Relaxed structures: P-3m1 SrMg2N2(0001) on F-43m BP(111)A

3 cells of SrMg2N2(0001) on 4 of BP(111)A, with [01-10] along [10-1]; the film is strained by +2.6% and +2.6% in the plane and −1.3% along its normal. The learned potential PET-MAD placed the film on the substrate, for up to three pairs of terminations. DFT then relaxed up to 6 Å on each side of the interface, with the rest of the substrate held and the rest of the film rigid, and the same atoms of each slab alone.

The interface (36 B, 18 Mg, 18 N, 36 P and 9 Sr atoms), relaxed in r2SCAN+rVV10:
117
Lattice="6.4021 0 0 3.201 5.5444 0 0 0 56" pbc="T T F"
B 1.61 0.911 7.459
P 4.811 2.786 8.062
P 0.058 0.032 8.26
P 3.149 0.051 8.279
P 1.616 2.717 8.255
B 4.801 1.017 8.826
B 3.273 3.666 8.838
B 6.343 3.663 8.823
B 1.589 0.945 9.214
P 6.403 3.687 10.846
P 4.814 0.921 10.855
P 3.205 3.694 10.854
P 1.611 0.925 11.044
B 3.219 1.847 11.549
B 4.801 4.602 11.549
B 8.004 4.621 11.51
B 6.388 1.848 11.555
P 3.201 1.848 13.503
P 6.402 1.848 13.503
P 4.802 4.62 13.503
P 8.003 4.62 13.503
B 0 0 14.157
B 3.201 0 14.157
B 1.601 2.772 14.157
B 4.802 2.772 14.157
P 0 0 16.117
P 3.201 0 16.117
P 1.601 2.772 16.117
P 4.802 2.772 16.117
B 1.601 0.924 16.77
B 4.802 0.924 16.77
B 3.201 3.696 16.77
B 6.402 3.696 16.77
P 1.601 0.924 18.731
P 4.802 0.924 18.731
P 3.201 3.696 18.731
P 6.402 3.696 18.731
B 3.201 1.848 19.384
B 6.402 1.848 19.384
B 4.802 4.62 19.384
B 8.003 4.62 19.384
P 3.201 1.848 21.344
P 6.402 1.848 21.344
P 4.802 4.62 21.344
P 8.003 4.62 21.344
B 0 0 21.998
B 3.201 0 21.998
B 1.601 2.772 21.998
B 4.802 2.772 21.998
P 0 0 23.958
P 3.201 0 23.958
P 1.601 2.772 23.958
P 4.802 2.772 23.958
B 1.601 0.924 24.611
B 4.802 0.924 24.611
B 3.201 3.696 24.611
B 6.402 3.696 24.611
P 3.193 3.698 26.548
P 4.834 0.907 26.598
P 1.633 0.95 26.553
P 6.38 3.694 26.608
B 3.256 1.87 27.238
B 8 4.586 27.22
B 4.744 4.659 27.187
B 6.443 1.833 27.269
P 4.554 4.947 29.108
P 6.738 1.575 29.25
P 3.37 1.815 29.22
P 7.858 4.57 29.161
B 6.282 5.479 29.646
B 1.733 2.825 30.098
B 5.035 1.589 30.319
Mg 5.953 3.745 31.18
Mg 2.96 4.88 31.172
Mg 2.604 1.071 31.506
N 4.927 1.505 31.737
N 8.106 3.039 31.66
N 4.739 5.043 32.463
Sr 6.862 1.359 33.661
Sr 3.749 3.17 33.68
Sr 6.915 5.003 33.856
N 2.674 1.333 35.473
N 5.868 3.185 35.474
N 9.023 5.03 35.482
Mg 4.755 5.042 36.007
Mg 4.796 1.349 36.058
Mg 8.007 3.158 36.052
Mg 2.653 1.335 37.663
Mg 5.854 3.183 37.663
Mg 9.055 5.031 37.663
N 4.787 1.334 38.224
N 7.988 3.182 38.224
N 4.787 5.031 38.224
Sr 6.92 1.334 39.981
Sr 3.719 3.183 39.981
Sr 6.92 5.031 39.981
N 2.654 1.335 41.734
N 5.855 3.183 41.734
N 9.056 5.031 41.734
Mg 4.788 1.334 42.295
Mg 7.989 3.182 42.295
Mg 4.788 5.03 42.295
Mg 2.653 1.335 43.915
Mg 5.854 3.183 43.915
Mg 9.055 5.031 43.915
N 4.79 1.334 44.467
N 7.991 3.183 44.467
N 4.79 5.031 44.467
Sr 6.927 1.338 46.227
Sr 3.726 3.186 46.227
Sr 6.927 5.034 46.227
N 2.652 1.332 47.976
N 5.853 3.18 47.976
N 9.054 5.028 47.976
Mg 4.785 1.332 48.542
Mg 7.986 3.18 48.542
Mg 4.785 5.028 48.542

The strained slab of P-3m1 SrMg2N2(0001) alone (18 Mg, 18 N and 9 Sr atoms), relaxed in r2SCAN+rVV10:
45
Lattice="6.4021 0 0 3.201 5.5444 0 0 0 30.24" pbc="T T F"
Mg 2.69 1.361 6.557
Mg 5.891 3.209 6.557
Mg 9.092 5.058 6.557
N 4.824 1.361 7.132
N 8.025 3.209 7.132
N 4.824 5.057 7.132
Sr 6.958 1.361 8.869
Sr 3.757 3.209 8.869
Sr 6.958 5.057 8.869
N 2.69 1.361 10.62
N 5.891 3.209 10.62
N 9.092 5.057 10.62
Mg 4.824 1.361 11.182
Mg 8.025 3.209 11.182
Mg 4.824 5.057 11.182
Mg 2.69 1.361 12.804
Mg 5.891 3.209 12.804
Mg 9.092 5.057 12.804
N 4.824 1.361 13.365
N 8.025 3.209 13.365
N 4.824 5.057 13.365
Sr 6.957 1.361 15.122
Sr 3.756 3.209 15.122
Sr 6.957 5.057 15.122
N 2.691 1.361 16.875
N 5.892 3.21 16.875
N 9.093 5.058 16.875
Mg 4.824 1.36 17.436
Mg 8.025 3.209 17.436
Mg 4.824 5.057 17.436
Mg 2.69 1.361 19.056
Mg 5.891 3.209 19.056
Mg 9.092 5.057 19.056
N 4.826 1.361 19.608
N 8.027 3.209 19.608
N 4.826 5.057 19.608
Sr 6.963 1.365 21.368
Sr 3.762 3.213 21.368
Sr 6.963 5.061 21.368
N 2.689 1.358 23.117
N 5.89 3.206 23.117
N 9.091 5.055 23.117
Mg 4.821 1.359 23.683
Mg 8.022 3.207 23.683
Mg 4.821 5.055 23.683

The interface (36 B, 18 Mg, 18 N, 36 P and 9 Sr atoms), relaxed in r2SCAN+rVV10:
117
Lattice="6.4021 0 0 3.201 5.5444 0 0 0 56" pbc="T T F"
P 0.039 0.028 7.302
P 3.163 0.027 7.298
P 1.603 2.727 7.293
B 1.602 0.927 8.123
B 4.802 0.482 8.163
B 2.812 3.923 8.158
B 6.796 3.922 8.16
P 1.602 0.925 10.044
P 4.803 0.929 10.041
P 3.204 3.696 10.037
P 6.403 3.696 10.038
B 3.196 1.846 10.685
B 6.41 1.846 10.685
B 4.803 4.628 10.683
B 8.003 4.621 10.719
P 3.201 1.848 12.656
P 6.402 1.848 12.656
P 4.802 4.62 12.656
P 8.003 4.62 12.656
B 0 0 13.309
B 3.201 0 13.309
B 1.601 2.772 13.309
B 4.802 2.772 13.309
P 0 0 15.269
P 3.201 0 15.269
P 1.601 2.772 15.269
P 4.802 2.772 15.269
B 1.601 0.924 15.923
B 4.802 0.924 15.923
B 3.201 3.696 15.923
B 6.402 3.696 15.923
P 1.601 0.924 17.883
P 4.802 0.924 17.883
P 3.201 3.696 17.883
P 6.402 3.696 17.883
B 3.201 1.848 18.537
B 6.402 1.848 18.537
B 4.802 4.62 18.537
B 8.003 4.62 18.537
P 3.201 1.848 20.497
P 6.402 1.848 20.497
P 4.802 4.62 20.497
P 8.003 4.62 20.497
B 0 0 21.15
B 3.201 0 21.15
B 1.601 2.772 21.15
B 4.802 2.772 21.15
P 0 0 23.11
P 3.201 0 23.11
P 1.601 2.772 23.11
P 4.802 2.772 23.11
B 1.601 0.924 23.764
B 4.802 0.924 23.764
B 3.201 3.696 23.764
B 6.402 3.696 23.764
P 1.608 0.918 25.733
P 4.801 0.913 25.729
P 3.208 3.689 25.734
P 6.409 3.701 25.736
B 6.401 1.847 26.332
B 3.209 1.843 26.368
B 4.803 4.612 26.382
B 8.019 4.611 26.384
P 6.412 1.874 28.299
P 3.206 1.83 28.396
P 8.007 4.632 28.393
P 4.837 4.651 28.413
B 1.603 2.76 28.85
B 4.809 2.775 28.806
B 3.229 0.012 28.946
B 6.417 0.04 28.977
P 6.405 0.731 30.821
Mg 3.587 0.328 31.263
Mg 7.905 2.815 31.304
Mg 4.598 3.523 31.428
N 3.477 5.323 32.092
N 3.256 2.112 32.307
N 6.503 4.013 32.289
Sr 2.241 0.223 33.928
Sr 5.45 2.043 33.894
Sr 8.644 3.919 33.945
N 4.389 0.221 35.67
N 7.57 2.057 35.67
N 4.384 3.903 35.67
Mg 6.516 0.215 36.245
Mg 3.32 2.061 36.229
Mg 6.509 3.904 36.228
Mg 4.381 0.212 37.856
Mg 7.582 2.06 37.856
Mg 4.381 3.908 37.856
N 6.515 0.212 38.417
N 3.314 2.06 38.417
N 6.515 3.908 38.417
Sr 2.247 0.212 40.173
Sr 5.448 2.06 40.173
Sr 8.649 3.908 40.173
N 4.382 0.212 41.927
N 7.583 2.06 41.927
N 4.382 3.909 41.927
Mg 6.516 0.211 42.488
Mg 3.315 2.059 42.488
Mg 6.516 3.908 42.488
Mg 4.381 0.212 44.108
Mg 7.582 2.06 44.108
Mg 4.381 3.908 44.108
N 6.518 0.212 44.66
N 3.317 2.06 44.66
N 6.518 3.908 44.66
Sr 2.253 0.216 46.419
Sr 5.454 2.064 46.419
Sr 8.655 3.912 46.419
N 4.381 0.209 48.169
N 7.581 2.057 48.169
N 4.38 3.905 48.169
Mg 6.513 0.209 48.735
Mg 3.312 2.058 48.735
Mg 6.513 3.906 48.735
